Relaxed surfaces of TiIr (P4/mmm)

Miller indices refer to the conventional cell with roughly a = 2.9 Å, c = 3.5 Å. A slab's termination, or an adsorbate's site, needn't be the most stable one. Unless it was free, the lattice is the bulk crystal's, which may come from another functional.

A (101) slab (7 Ir and 7 Ti atoms), relaxed in r2SCAN with the first 6 atoms held:
14
Lattice="2.9251 0 0 0 4.5423 0 0 0 28.127" pbc="T T F"
Ir 1.463 1.162 11.826
Ti 0 3.433 11.826
Ti 0 1.55 14.064
Ir 1.463 3.821 14.064
Ir 1.463 1.937 16.301
Ti 0 4.208 16.301
Ti 0 3.043 7.286
Ir 1.463 0.762 7.54
Ir 1.463 3.014 9.521
Ti 0 0.782 9.583
Ti 0 2.317 18.544
Ir 1.463 0.085 18.606
Ir 1.463 2.337 20.587
Ti 0 0.056 20.841

A (112) slab (12 Ir and 12 Ti atoms), relaxed in r2SCAN:
24
Lattice="4.1367 0 0 0 5.4026 0 0 0 29.3343" pbc="T T F"
Ti 0 2.702 7.488
Ir 0 5.352 7.671
Ti 2.068 0.896 8.604
Ir 2.068 3.472 8.777
Ti 0 4.672 9.986
Ir 0 1.939 10.126
Ir 2.068 0.191 11.316
Ti 2.068 2.883 11.352
Ir 0 3.883 12.566
Ti 0 1.115 12.792
Ir 2.068 2.309 13.893
Ti 2.068 4.991 14.08
Ti 0 3.668 15.255
Ir 0 0.948 15.442
Ti 2.068 2.143 16.542
Ir 2.068 4.777 16.768
Ti 0 0.374 17.982
Ir 0 3.066 18.018
Ir 2.068 1.318 19.208
Ti 2.068 3.988 19.348
Ir 0 5.188 20.557
Ti 0 2.361 20.73
Ir 2.068 3.308 21.664
Ti 2.068 0.555 21.846

A (212) slab (30 Ir and 30 Ti atoms), relaxed in r2SCAN:
60
Lattice="6.8045 0 0 3.2551 8.3624 0 0 0 30.376" pbc="T T F"
Ir 2.873 7.326 7.656
Ti 4.5 0.608 7.943
Ti 2.872 4.791 7.981
Ir 2.396 2.204 8.546
Ir 7.348 6.365 8.681
Ti 5.148 7.932 8.744
Ti 7.022 3.811 8.862
Ir 6.467 1.329 9.471
Ir 4.845 5.384 9.539
Ti 4.413 2.902 9.828
Ti 9.427 7.064 9.994
Ir 3.85 0.388 10.414
Ir 2.215 4.493 10.49
Ti 1.759 1.878 10.929
Ti 6.919 6.194 11.16
Ir 4.63 7.751 11.424
Ir 6.476 3.475 11.522
Ti 4.404 5.109 12.046
Ti 5.908 0.822 12.077
Ir 3.829 2.558 12.417
Ir 9.063 6.525 12.673
Ti 1.728 3.967 13.088
Ti 6.825 8.261 13.186
Ir 1.303 1.465 13.507
Ir 6.489 5.458 13.725
Ti 4.472 7.209 14.094
Ti 5.862 2.832 14.2
Ir 3.839 4.595 14.558
Ir 5.809 0.222 14.758
Ti 3.549 1.869 15.188
Ti 8.579 6.051 15.188
Ir 8.095 3.517 15.618
Ir 6.515 7.506 15.818
Ti 1.236 0.907 16.176
Ti 5.882 4.892 16.282
Ir 3.865 6.644 16.651
Ir 5.796 2.274 16.869
Ti 3.529 3.84 17.19
Ti 8.626 8.135 17.288
Ir 8.095 5.577 17.703
Ir 3.27 1.181 17.959
Ti 1.19 2.916 18.299
Ti 5.949 6.992 18.33
Ir 0.622 0.264 18.854
Ir 5.724 4.351 18.952
Ti 3.435 5.907 19.216
Ti 5.34 1.861 19.447
Ir 8.138 7.608 19.886
Ir 3.249 3.351 19.962
Ti 7.731 5.037 20.382
Ti 2.685 0.837 20.548
Ir 5.509 6.717 20.837
Ir 7.436 2.41 20.905
Ti 3.332 8.29 21.514
Ti 5.206 4.169 21.632
Ir 3.005 5.736 21.695
Ir 4.703 1.535 21.83
Ti 2.599 3.131 22.433
Ti 7.482 7.31 22.395
Ir 7.481 4.775 22.72

A (211) slab (13 Ir and 13 Ti atoms), relaxed in r2SCAN with the first 10 atoms held:
26
Lattice="4.5423 0 0 -0.7748 5.3468 0 0 0 29.3913" pbc="T T F"
Ir 0.387 2.127 12.247
Ti 0 4.801 12.247
Ir 3.046 0.254 13.471
Ti 2.659 2.928 13.471
Ti 0.775 1.054 14.696
Ir 0.387 3.728 14.696
Ir 3.046 1.854 15.92
Ti 2.659 4.528 15.92
Ti 0.775 2.655 17.144
Ir 0.387 5.328 17.144
Ti 0.433 1.453 7.364
Ir -0.215 4.128 7.558
Ti 2.041 4.901 8.333
Ir 2.52 2.116 8.593
Ir 0.293 0.624 9.794
Ti 0.148 3.238 9.772
Ti 2.63 1.238 10.98
Ir 2.372 3.933 11.021
Ti 3.462 0.871 18.412
Ir 2.945 3.523 18.37
Ir 1.257 1.484 19.597
Ti 0.627 4.217 19.62
Ir 2.797 5.34 20.799
Ti 3.276 2.555 21.058
Ir 0.99 3.328 21.833
Ti 1.117 0.655 22.028

A (101) slab (4 Ir and 4 Ti atoms), relaxed in RPBE with the first 4 atoms held:
8
Lattice="2.9553 0 0 0 4.5952 0 0 0 21.4891" pbc="T T F"
Ti 0 0.403 6.08
Ir 1.478 2.699 6.295
Ir 1.478 0.397 8.363
Ti 0 2.695 8.363
Ti 0 0.744 10.667
Ir 1.478 3.076 10.731
Ir 1.478 0.759 12.747
Ti 0 3.049 12.975

A (101) slab with H added as an adsorbate (1 H, 8 Ir and 8 Ti atoms), relaxed in RPBE with the first 8 atoms held:
17
Lattice="2.9553 4.5952 0 -2.9553 4.5952 0 0 0 21.4891" pbc="T T F"
Ti 0 0.403 6.08
Ti 0 4.999 6.08
Ir -1.478 2.699 6.295
Ir 1.478 2.699 6.295
Ti 0 2.695 8.363
Ir -1.478 4.992 8.363
Ir 1.478 4.992 8.363
Ti 0 7.29 8.363
Ti -0.017 0.89 10.644
Ti 0.017 5.485 10.644
Ir 1.478 3.177 10.759
Ir -1.478 3.285 10.8
Ir 1.478 5.551 12.732
Ir -1.478 5.661 12.785
Ti 0.008 3.239 12.991
Ti -0.008 7.834 12.991
H -1.478 4.425 14.012

A (101) slab with H added as an adsorbate (1 H, 8 Ir and 8 Ti atoms), relaxed in RPBE with the first 8 atoms held:
17
Lattice="2.9553 4.5952 0 -2.9553 4.5952 0 0 0 21.4891" pbc="T T F"
Ti 0 0.403 6.08
Ti 0 4.999 6.08
Ir -1.478 2.699 6.295
Ir 1.478 2.699 6.295
Ti 0 2.695 8.363
Ir -1.478 4.992 8.363
Ir 1.478 4.992 8.363
Ti 0 7.29 8.363
Ti 0 0.892 10.645
Ti 0 5.473 10.621
Ir -1.478 3.231 10.798
Ir 1.478 3.231 10.798
Ir -1.487 5.551 12.794
Ir 1.487 5.551 12.794
Ti 0 3.269 12.999
Ti 0 7.737 13.003
H 0 0.536 13.848

A (101) slab with OH added as an adsorbate (1 H, 8 Ir, 1 O and 8 Ti atoms), relaxed in RPBE with the first 8 atoms held:
18
Lattice="2.9553 4.5952 0 -2.9553 4.5952 0 0 0 21.4891" pbc="T T F"
Ti 0 0.403 6.08
Ti 0 4.999 6.08
Ir -1.478 2.699 6.295
Ir 1.478 2.699 6.295
Ti 0 2.695 8.363
Ir -1.478 4.992 8.363
Ir 1.478 4.992 8.363
Ti 0 7.29 8.363
Ti -0.029 0.742 10.638
Ir 1.467 3.055 10.64
Ti 0.02 5.339 10.637
Ir -1.488 3.179 10.845
Ir 1.475 5.328 12.691
Ir -1.481 5.666 12.666
Ti -0.048 3.13 13.095
Ti 0.035 7.724 13.099
O -1.481 3.315 14.573
H -1.477 4.206 14.978

A (101) slab with OH added as an adsorbate (1 H, 8 Ir, 1 O and 8 Ti atoms), relaxed in RPBE with the first 8 atoms held:
18
Lattice="2.9553 4.5952 0 -2.9553 4.5952 0 0 0 21.4891" pbc="T T F"
Ti 0 0.403 6.08
Ti 0 4.999 6.08
Ir -1.478 2.699 6.295
Ir 1.478 2.699 6.295
Ti 0 2.695 8.363
Ir -1.478 4.992 8.363
Ir 1.478 4.992 8.363
Ti 0 7.29 8.363
Ir -1.489 2.726 10.622
Ir 1.491 2.726 10.622
Ti 0.001 0.465 10.671
Ti 0.001 4.971 10.677
Ir -1.479 5.037 12.692
Ir 1.481 5.038 12.691
Ti 0.001 7.325 12.848
Ti 0.001 2.752 13.378
O 0.004 2.824 15.2
H 0.001 3.575 15.811

A (101) slab (8 Ir and 8 Ti atoms), relaxed in RPBE with the first 8 atoms held:
16
Lattice="2.9553 4.5952 0 -2.9553 4.5952 0 0 0 21.4891" pbc="T T F"
Ti 0 0.403 6.08
Ti 0 4.999 6.08
Ir -1.478 2.699 6.295
Ir 1.478 2.699 6.295
Ti 0 2.695 8.363
Ir -1.478 4.992 8.363
Ir 1.478 4.992 8.363
Ti 0 7.29 8.363
Ti -0.001 0.782 10.667
Ir -1.478 3.119 10.739
Ir 1.477 3.118 10.738
Ti 0 5.376 10.666
Ir -1.478 5.398 12.742
Ir 1.477 5.399 12.742
Ti -0.001 3.087 12.978
Ti -0.001 7.682 12.978
